Relaxed surfaces of CaZn2F6 (Pnma)

Miller indices refer to the conventional cell with roughly a = 11.1 Å, b = 7.6 Å, c = 5.3 Å. A slab's termination, or an adsorbate's site, needn't be the most stable one. Unless it was free, the lattice is the bulk crystal's, which may come from another functional.

A (111) slab (12 Ca, 72 F and 24 Zn atoms), relaxed in r2SCAN:
108
Lattice="9.1557 0 0 3.0243 12.0076 0 0 0 27.3797" pbc="T T F"
F 9.084 9.686 7.408
F 7.88 2.314 8.042
F 3.423 9.277 8.236
F 5.192 4.483 8.289
Zn 10.761 9.666 8.263
F 1.355 0.17 8.489
F 3.524 2.126 8.69
Zn 8.861 3.744 8.748
F 9.581 5.423 8.704
F 5.675 7.476 8.793
Ca 7.783 8.498 8.814
Zn 3.166 0.131 9.023
Ca 5.825 2.467 9.007
F 6.184 10.132 8.99
F 10.045 8.13 9.223
F 5.116 0.201 9.294
Zn 4.629 5.887 9.401
F 10.684 11.201 9.46
Zn 4.645 9.06 9.778
F 0.9 2.716 9.898
F 7.322 3.993 9.968
F 2.928 4.872 9.975
Ca 0.15 0.593 10.273
Zn 2.835 2.942 10.396
F 3.558 7.393 10.411
F 8 6.932 10.49
Ca 10.507 6.471 10.583
F 8.298 9.7 10.686
F 2.572 0.787 10.849
Zn 9.207 11.434 10.827
F 7.086 1.346 10.88
F 3.799 10.463 10.938
F 4.766 2.749 11.002
F 5.447 5.6 11.156
F 5.841 8.526 11.427
Zn 7.393 5.249 11.452
F 9.35 4.95 11.866
Zn 7.763 8.333 12.09
F 2.281 2.996 12.334
F 9.678 7.825 12.343
F 10.455 10.828 12.326
F 5.08 0.206 12.36
Zn 6.001 2.154 12.464
F 0.464 0.698 12.628
F 2.518 6.043 12.741
Ca 4.637 7.029 12.673
F 6.872 3.87 12.814
Zn 3.232 10.601 12.899
F 7.136 6.608 13.02
Ca 2.916 0.859 13.103
F 3.06 8.662 13.144
Zn 1.439 4.426 13.389
F 5.12 10.753 13.491
F 7.674 9.613 13.562
F 4.506 2.395 13.817
F 7.06 1.255 13.889
Zn 10.741 7.581 13.991
F 9.12 3.346 14.236
Ca 9.264 11.149 14.277
F 5.044 5.4 14.36
Zn 8.948 1.407 14.481
F 9.662 5.965 14.639
F 5.308 8.138 14.565
Ca 7.543 4.979 14.707
F 11.716 11.31 14.752
Zn 6.179 9.854 14.916
F 2.502 4.183 15.037
F 9.899 9.011 15.045
F 7.1 11.802 15.019
F 1.725 1.179 15.054
Zn 4.417 3.675 15.29
F 2.83 7.058 15.513
Zn 4.787 6.758 15.928
F 6.339 3.482 15.953
F 6.733 6.408 16.224
F 8.381 1.544 16.442
F 7.414 9.258 16.378
F 5.094 10.662 16.499
F 9.608 11.221 16.531
Zn 2.973 0.574 16.553
F 3.882 2.307 16.693
Ca 1.673 5.537 16.796
F 4.18 5.076 16.89
F 8.622 4.614 16.969
Zn 9.345 9.066 16.984
Ca 2.875 11.415 17.107
F 9.252 7.135 17.405
F 4.858 8.015 17.412
F 11.28 9.292 17.481
Zn 7.535 2.948 17.602
F 1.496 0.806 17.919
Zn 7.551 6.121 17.979
F 7.064 11.807 18.086
F 2.135 3.878 18.157
F 5.996 1.876 18.389
Ca 6.355 9.54 18.373
Zn 9.014 11.876 18.356
Ca 4.397 3.509 18.565
F 6.505 4.532 18.587
Zn 3.319 8.264 18.632
F 2.599 6.584 18.676
F 8.656 9.881 18.689
F 10.825 11.838 18.891
Zn 1.419 2.342 19.117
F 8.757 2.731 19.144
F 6.988 7.524 19.091
F 4.3 9.694 19.338
F 3.096 2.321 19.972

A (201) slab (12 Ca, 72 F and 24 Zn atoms), relaxed in r2SCAN:
108
Lattice="7.4926 0 0 0 15.3752 0 0 0 26.4154" pbc="T T F"
F 0.347 0.833 7.549
F 3.399 0.833 7.549
F 1.873 3.343 7.525
F 5.619 14.349 7.534
Zn 0.113 2.598 8.207
Zn 3.633 2.598 8.207
Ca 1.873 5.708 8.228
Zn 3.844 14.461 8.29
Zn 7.395 14.461 8.29
F 5.619 2.25 8.511
F 1.873 13.986 8.536
F 3.89 4.54 8.634
F 7.349 4.54 8.634
F 0.463 7.351 8.6
F 3.284 7.351 8.6
F 3.956 12.413 8.589
F 7.283 12.413 8.589
Ca 5.619 11.044 9.317
Ca 1.873 11.95 9.599
F 5.619 8.768 9.809
F 0.325 10.223 10.093
F 3.421 10.223 10.093
F 4.262 15.093 10.123
F 6.976 15.093 10.123
F 0.35 2.446 10.191
F 3.396 2.446 10.191
F 1.873 5 10.34
Zn 0.031 8.154 10.276
Zn 3.715 8.154 10.276
Ca 5.619 1.53 10.737
Zn 3.833 4.61 10.665
Zn 7.406 4.61 10.665
F 5.619 3.821 10.942
F 1.873 7.96 11.091
F 4.274 6.437 11.236
F 6.965 6.437 11.236
F 0.518 12.581 11.362
F 3.228 12.581 11.362
F 5.619 11.164 11.509
F 1.873 15.157 11.58
Ca 1.873 2.079 11.877
Zn 0.056 14.418 11.92
Zn 3.69 14.418 11.92
Zn 3.767 10.812 12.187
Zn 7.472 10.812 12.187
F 4.084 8.825 12.381
F 7.154 8.825 12.381
F 5.619 13.975 12.361
F 4.094 1.089 12.481
F 7.145 1.089 12.481
F 0.478 3.865 12.456
F 3.268 3.865 12.456
F 1.873 10.383 12.671
Ca 5.619 7.187 13.031
Ca 1.873 8.189 13.385
F 5.619 4.992 13.744
F 0.348 14.286 13.934
F 3.399 14.286 13.934
F 0.338 6.55 14.034
F 3.408 6.55 14.034
F 4.225 11.51 13.96
F 7.014 11.51 13.96
F 1.873 1.401 14.054
Zn 0.021 4.563 14.228
Zn 3.725 4.563 14.228
Zn 3.802 0.957 14.495
Zn 7.436 0.957 14.495
Ca 5.619 13.296 14.538
F 5.619 0.218 14.836
F 1.873 4.211 14.907
F 4.264 2.794 15.053
F 6.974 2.794 15.053
F 0.528 8.938 15.18
F 3.218 8.938 15.18
F 5.619 7.415 15.324
F 1.873 11.554 15.473
Ca 1.873 13.845 15.678
Zn 0.087 10.765 15.75
Zn 3.659 10.765 15.75
Zn 3.777 7.222 16.14
Zn 7.462 7.222 16.14
F 5.619 10.375 16.075
F 4.097 12.929 16.225
F 7.142 12.929 16.225
F 0.516 0.282 16.293
F 3.23 0.282 16.293
F 4.071 5.152 16.322
F 7.168 5.152 16.322
F 1.873 6.607 16.606
Ca 5.619 3.425 16.816
Ca 1.873 4.331 17.098
F 0.209 2.962 17.826
F 3.537 2.962 17.826
F 4.209 8.025 17.815
F 7.03 8.025 17.815
F 0.144 10.835 17.782
F 3.602 10.835 17.782
F 5.619 1.389 17.879
F 1.873 13.125 17.904
Zn 0.098 0.915 18.126
Zn 3.649 0.915 18.126
Ca 5.619 9.667 18.188
Zn 3.859 12.778 18.208
Zn 7.38 12.778 18.208
F 1.873 1.026 18.881
F 5.619 12.032 18.891
F 4.093 14.542 18.866
F 7.146 14.542 18.866

A (011) slab (12 Ca, 72 F and 24 Zn atoms), relaxed in r2SCAN:
108
Lattice="9.1557 0 0 0 11.2089 0 0 0 28.2679" pbc="T T F"
F 5.071 2.334 7.488
F 0.493 3.27 7.488
F 7.798 0.221 7.888
F 3.22 5.383 7.888
Zn 8.842 1.756 8.137
Zn 4.265 3.848 8.137
F 3.485 0.231 8.687
F 8.063 5.373 8.687
Ca 5.793 0.67 8.843
Ca 1.215 4.935 8.843
F 7.282 2.434 9.167
F 2.704 3.17 9.167
F 5.914 7.25 9.198
F 1.337 9.564 9.198
F 0.806 1.156 9.625
F 5.383 4.449 9.625
Zn 7.738 7.117 9.684
Zn 3.161 9.696 9.684
F 0.523 6.897 9.964
F 5.101 9.916 9.964
Zn 2.755 1.476 10.102
Zn 7.333 4.128 10.102
F 3.134 7.887 10.474
F 7.712 8.926 10.474
F 4.74 1.65 10.611
F 0.162 3.954 10.611
Ca 4.707 6.27 10.768
Ca 0.129 10.543 10.768
F 7.081 0.27 10.99
F 2.503 5.334 10.99
F 7.143 5.892 11.217
F 2.565 10.921 11.217
Zn 1.621 7.173 11.62
Zn 6.199 9.64 11.62
F 2.226 2.266 11.876
F 6.804 3.338 11.876
Zn 5.983 1.586 12.183
Zn 1.405 4.019 12.183
F 5.355 7.964 12.178
F 0.777 8.85 12.178
F 0.504 5.886 12.795
F 5.082 10.927 12.795
F 0.483 0.27 12.906
F 5.06 5.334 12.906
Ca 2.924 0.571 13.332
Ca 7.501 5.034 13.332
F 2.864 7.173 13.252
F 7.442 9.64 13.252
F 4.505 2.277 13.396
F 9.083 3.327 13.396
F 7.065 1.255 13.818
F 2.487 4.349 13.818
Zn 4.769 7.203 13.961
Zn 0.191 9.611 13.961
Zn 8.964 1.598 14.307
Zn 4.386 4.006 14.307
F 6.669 6.86 14.45
F 2.091 9.954 14.45
Ca 1.654 6.175 14.936
F 0.073 7.882 14.872
F 4.651 8.932 14.872
Ca 6.232 10.638 14.936
F 1.714 1.569 15.016
F 6.292 4.035 15.016
F 4.095 5.875 15.362
F 8.673 10.938 15.362
F 4.074 0.282 15.473
F 8.652 5.323 15.473
F 8.379 2.359 16.09
F 3.801 3.245 16.09
Zn 7.75 7.19 16.085
Zn 3.172 9.623 16.085
F 2.352 7.871 16.392
F 6.93 8.943 16.392
Zn 2.957 1.569 16.648
Zn 7.535 4.036 16.648
F 6.591 0.288 17.051
F 2.013 5.317 17.051
F 6.652 5.875 17.278
F 2.075 10.939 17.278
Ca 9.027 0.666 17.5
Ca 4.449 4.939 17.5
F 8.994 7.254 17.657
F 4.416 9.559 17.657
F 1.444 2.283 17.794
F 6.022 3.322 17.794
Zn 1.823 7.081 18.165
Zn 6.401 9.732 18.165
F 4.054 1.293 18.304
F 8.632 4.311 18.304
Zn 5.995 1.513 18.584
Zn 1.417 4.092 18.584
F 3.772 6.76 18.642
F 8.35 10.053 18.642
F 7.819 1.645 19.07
F 3.241 3.959 19.07
F 6.452 8.039 19.101
F 1.874 8.775 19.101
Ca 7.94 6.274 19.425
Ca 3.362 10.539 19.425
F 1.093 5.835 19.581
F 5.671 10.978 19.581
Zn 4.891 7.361 20.13
Zn 0.313 9.453 20.13
F 5.936 5.826 20.38
F 1.358 10.987 20.38
F 8.662 7.939 20.78
F 4.084 8.875 20.78

A (301) slab (16 Ca, 96 F and 32 Zn atoms), relaxed in r2SCAN:
144
Lattice="7.4926 0 0 0 19.3609 0 0 0 27.2408" pbc="T T F"
F 2.806 8.932 7.623
F 4.741 0.481 7.665
F 5.649 15.109 7.89
F 0.151 3.146 8.142
F 3.452 3.246 8.158
F 0.43 16.901 8.157
F 3.393 16.911 8.238
F 1.778 5.53 8.507
F 3.979 13.04 8.547
F 7.311 13.016 8.544
Ca 5.529 2.269 8.592
Zn 3.867 15.096 8.642
Zn 7.429 15.08 8.621
F 1.917 0.062 8.777
F 5.559 4.606 8.783
F 1.895 14.568 8.834
F 5.712 9.207 8.906
Zn 3.851 18.645 8.881
Zn 0.005 4.982 8.996
Zn 3.594 5.054 8.997
Ca 5.628 11.566 8.952
Zn 3.586 8.63 9.244
Zn 0.2 18.49 9.152
Ca 1.914 12.379 9.431
Ca 1.853 2.275 9.492
F 5.754 18.065 9.463
Zn 0.002 8.64 9.555
F 0.364 10.601 9.582
F 3.507 10.66 9.697
F 6.948 6.741 9.775
F 4.174 6.776 9.754
F 7.174 1.071 9.858
F 4.056 1.37 10.087
F 1.781 8.156 10.154
F 7.012 15.405 10.546
F 0.41 3.885 10.62
F 3.141 4.017 10.647
F 4.291 15.369 10.573
F 3.457 18.191 10.967
F 5.673 11.243 11.145
F 0.402 18.12 11.105
F 0.543 12.684 11.292
F 3.243 12.673 11.328
F 4.048 8.78 11.522
Ca 5.621 17.067 11.475
F 1.827 1.258 11.566
F 7.09 8.821 11.593
Ca 5.543 7.025 11.697
Zn 3.811 10.786 11.785
Zn 7.48 10.843 11.831
Zn 3.789 0.707 11.929
Zn 7.449 0.704 11.954
F 1.902 15.141 11.998
F 5.573 4.752 12.067
F 1.866 10.286 12.141
F 5.645 19.294 12.109
Zn 0.065 14.386 12.177
Zn 3.732 14.359 12.199
Ca 1.863 8.026 12.432
Zn 0.023 4.243 12.503
Zn 3.646 4.22 12.521
F 0.298 6.271 12.6
F 3.373 6.263 12.63
F 5.653 13.821 12.567
Ca 1.932 17.346 12.616
F 6.953 2.362 12.923
F 4.226 2.36 12.957
F 4.106 16.299 13.097
F 7.18 16.287 13.087
F 1.829 3.846 13.247
F 3.26 19.004 13.541
F 4.291 11.114 13.648
F 0.545 19.026 13.592
F 7.007 11.137 13.7
F 5.575 6.934 13.994
F 0.36 13.842 14.144
F 3.433 13.853 14.154
F 0.479 8.42 14.284
F 3.207 8.418 14.317
F 4.044 4.509 14.641
F 7.119 4.517 14.611
Ca 5.678 12.794 14.625
Zn 3.77 6.536 14.738
Zn 7.392 6.56 14.72
F 1.907 16.32 14.674
Ca 5.61 2.754 14.809
Zn 7.478 15.782 15.042
F 5.612 0.494 15.099
F 1.899 10.846 15.131
Zn 3.812 15.755 15.064
F 1.826 6.028 15.174
F 5.648 15 15.243
Zn 0.043 10.073 15.312
Zn 3.703 10.076 15.287
Zn 3.733 19.298 15.41
Ca 1.796 3.754 15.544
Zn 0.064 19.354 15.455
F 3.343 1.958 15.648
F 0.302 2 15.719
F 5.574 9.522 15.675
Ca 1.875 13.074 15.766
F 4.289 17.456 15.948
F 6.989 17.468 15.913
F 4.148 12.021 16.136
F 1.926 18.898 16.096
F 7.204 11.949 16.274
F 6.888 6.763 16.594
F 4.156 6.895 16.621
F 3.266 14.736 16.695
F 0.545 14.772 16.668
F 5.527 2.624 17.087
F 0.31 9.409 17.154
F 3.428 9.709 17.383
F 7.253 0.119 17.544
F 0.428 4.004 17.487
F 3.202 4.039 17.466
F 4.11 0.179 17.659
Zn 3.749 2.14 17.686
Ca 5.6 8.504 17.748
F 2.008 12.076 17.778
Ca 5.661 17.762 17.809
Zn 7.332 2.15 17.997
Zn 3.946 11.651 18.089
Zn 7.34 5.726 18.244
Zn 3.752 5.797 18.245
F 1.966 1.572 18.335
Ca 1.882 18.574 18.289
Zn 0.105 11.495 18.36
F 5.641 15.573 18.407
F 1.813 6.174 18.457
F 5.663 10.718 18.464
Ca 1.783 8.511 18.649
Zn 0.121 15.045 18.599
Zn 3.682 15.06 18.62
F 5.524 5.25 18.734
F 0.232 17.1 18.694
F 3.565 17.125 18.697
F 7.139 13.23 19.003
F 7.199 7.534 19.082
F 3.897 7.633 19.098
F 4.176 13.24 19.084
F 1.902 15.031 19.35
F 6.552 1.848 19.618
F 0.995 10.299 19.576
